Relaxed surfaces of STe2Cu2K4 (C2/c)

Miller indices refer to the conventional cell with roughly a = 15.0 Å, b = 9.3 Å, c = 9.6 Å, beta = 109.8°. A slab's termination, or an adsorbate's site, needn't be the most stable one. Unless it was free, the lattice is the bulk crystal's, which may come from another functional.

A (11-1) slab (8 Cu, 16 K, 4 S and 8 Te atoms), relaxed in r2SCAN:
36
Lattice="8.8402 0 0 -1.2124 10.9495 0 0 0 26.6846" pbc="T T F"
K 5.666 0.613 7.461
S 6.423 9.163 8.003
K -0.411 6.583 8.226
Te 6.325 3.881 8.361
K 4.116 6.978 8.401
Cu -0.409 9.759 8.488
Te 1.863 10.173 9.19
K 0.521 2.069 9.332
Cu 6.4 10.156 9.905
Cu 6.087 5.248 10.34
Te 1.713 5.177 10.689
K 4.351 2.29 11.188
Cu 3.938 5.686 11.521
K 3.891 8.895 11.713
K -0.285 8.358 11.821
Te 7.601 0.397 12.027
S 5.872 6.385 12.163
K 7.765 3.82 12.511
K 1.966 5.114 14.173
S 3.859 2.55 14.522
Te 2.131 8.537 14.658
K 1.176 0.577 14.864
K 5.84 0.04 14.972
Cu 5.794 3.248 15.164
K 5.38 6.644 15.497
Te 8.018 3.758 15.996
Cu 3.644 3.686 16.345
Cu 2.119 9.728 16.78
K 0.37 6.866 17.353
Te 6.656 9.711 17.495
Cu 0.087 10.125 18.197
K 5.616 1.956 18.284
Te 3.407 5.053 18.324
K 1.303 2.351 18.458
S 2.096 10.721 18.682
K 4.066 8.322 19.224

A (111) slab (8 Cu, 16 K, 4 S and 8 Te atoms), relaxed in r2SCAN:
36
Lattice="8.8402 0 0 -2.1038 13.1776 0 0 0 25.7725" pbc="T T F"
K 7.834 1.866 8.143
S 5.823 11.839 8.446
K 3.007 8.161 8.595
Te 1.008 4.981 8.805
K -0.971 7.865 8.931
Cu -1.09 11.257 9.138
K 2.871 0.82 9.42
Cu 5.612 10.092 9.673
Te 1.027 10.516 10.072
Cu 1.007 3.25 10.514
Te 5.619 2.467 10.723
K 3.852 12.215 11.073
K 3.546 5.182 11.229
Te 5.269 8.235 11.212
Cu 7.894 1.918 11.358
S 1.099 1.62 11.933
K 7.749 5.339 11.997
K -1.422 11.579 12.531
K 2.08 9.025 13.242
K 3.853 2.087 13.775
S 1.663 5.806 13.84
Cu 3.708 5.508 14.414
K 8.056 2.244 14.543
Te 4.23 12.368 14.561
K 5.646 8.389 14.7
Te 5.983 4.959 15.049
Cu 1.755 4.176 15.258
Te -0.368 10.088 15.7
Cu 3.886 10.512 16.1
K -0.109 6.606 16.352
Cu 1.748 9.346 16.635
K 1.629 12.738 16.842
Te 1.754 2.445 16.968
K 6.492 12.442 17.177
S 3.675 8.764 17.326
K 3.768 5.56 17.63

A (110) slab (8 Cu, 16 K, 4 S and 8 Te atoms), relaxed in r2SCAN with the first 18 atoms held:
36
Lattice="8.8402 0 0 2.762 9.1879 0 0 0 31.0833" pbc="T T F"
Cu 8.552 5.607 12.015
S 5.899 0.731 12.208
K 4.736 7.511 12.792
Te 1.926 5.45 12.979
Cu 6.492 4.898 13.173
K 8.584 2.254 13.403
K 3.919 2.747 13.692
K 8.251 7.713 14.642
Te 2.151 0.374 15.54
Te 6.368 4.426 15.544
K 3.03 6.275 16.442
K 4.6 2.052 17.391
K 8.775 2.546 17.68
Cu 4.789 9.09 17.91
Te 9.355 8.537 18.105
K 6.545 6.477 18.291
S 2.62 4.068 18.875
Cu 2.729 8.381 19.068
Te 5.973 1.516 7.738
K 6.438 8.309 8.559
K 8.304 3.34 9.39
K 4.069 3.728 10.048
Cu 5.909 1.181 10.104
K 10.484 7.989 10.481
Te 1.621 0.962 10.623
S 6.61 5.524 11.085
Cu 3.89 0.659 11.437
Cu 4.629 4.14 19.646
S 4.671 8.464 19.998
Te 6.898 3.838 20.46
K 9.638 5.999 20.602
K 4.45 1.072 21.036
Cu 2.61 3.619 20.979
K 9.055 1.459 21.693
K 4.843 5.679 22.524
Te 2.546 3.284 23.345

A (310) slab (12 Cu, 24 K, 6 S and 12 Te atoms), relaxed in r2SCAN with the first 22 atoms held:
54
Lattice="9.594 0 0 -2.545 15.6118 0 0 0 27.8171" pbc="T T F"
K 8.087 5.558 11.582
K 6.882 9.348 11.621
K 8.556 1.788 12.027
K 7.217 13.61 11.988
K 3.759 0.829 12.515
Cu 0.489 7.86 12.461
Te 5.774 3.515 13.232
Te 3.527 13.905 13.197
Cu 5.286 5.873 13.472
S 4.651 7.928 13.612
K 2.42 10.373 13.636
K 2.085 4.319 14.182
S -0.146 6.764 14.205
Cu -0.782 8.819 14.345
Te 0.977 0.787 14.621
Te -1.27 11.177 14.585
K 0.745 13.863 15.302
Cu 4.015 6.832 15.356
K 6.882 1.082 15.829
K 5.542 12.904 15.79
K 7.217 5.344 16.196
K 6.011 9.134 16.235
K 7.908 9.832 8.085
K 3.822 9.111 8.221
K -0.1 5.824 8.287
Te 6.249 6.814 8.887
Cu 4.791 14.138 9.08
S 6.594 0.575 9.244
Te 5.477 11.809 9.286
Cu 4.505 0.006 9.465
K 5.014 3.396 9.503
Cu 2.034 1.383 9.944
S -0.023 14.92 9.867
Te 0.928 8.898 10.27
K 2.012 12.456 10.283
Te 1.482 3.71 10.484
K 3.418 6.549 11.029
Cu 3.834 15.108 11.122
Cu -1.875 15.196 16.695
K 1.086 8.143 16.788
Te 3.022 10.982 17.333
K 2.492 2.236 17.535
Te 3.576 5.794 17.548
Cu 2.47 13.309 17.874
S 1.982 15.384 17.95
K -0.51 11.296 18.314
Cu -0.001 14.687 18.352
Te 8.621 2.883 18.531
S -2.09 14.118 18.573
Cu 9.307 0.554 18.737
Te 7.849 7.879 18.93
K 4.604 8.869 19.53
K 0.682 5.581 19.596
K 6.19 4.86 19.732
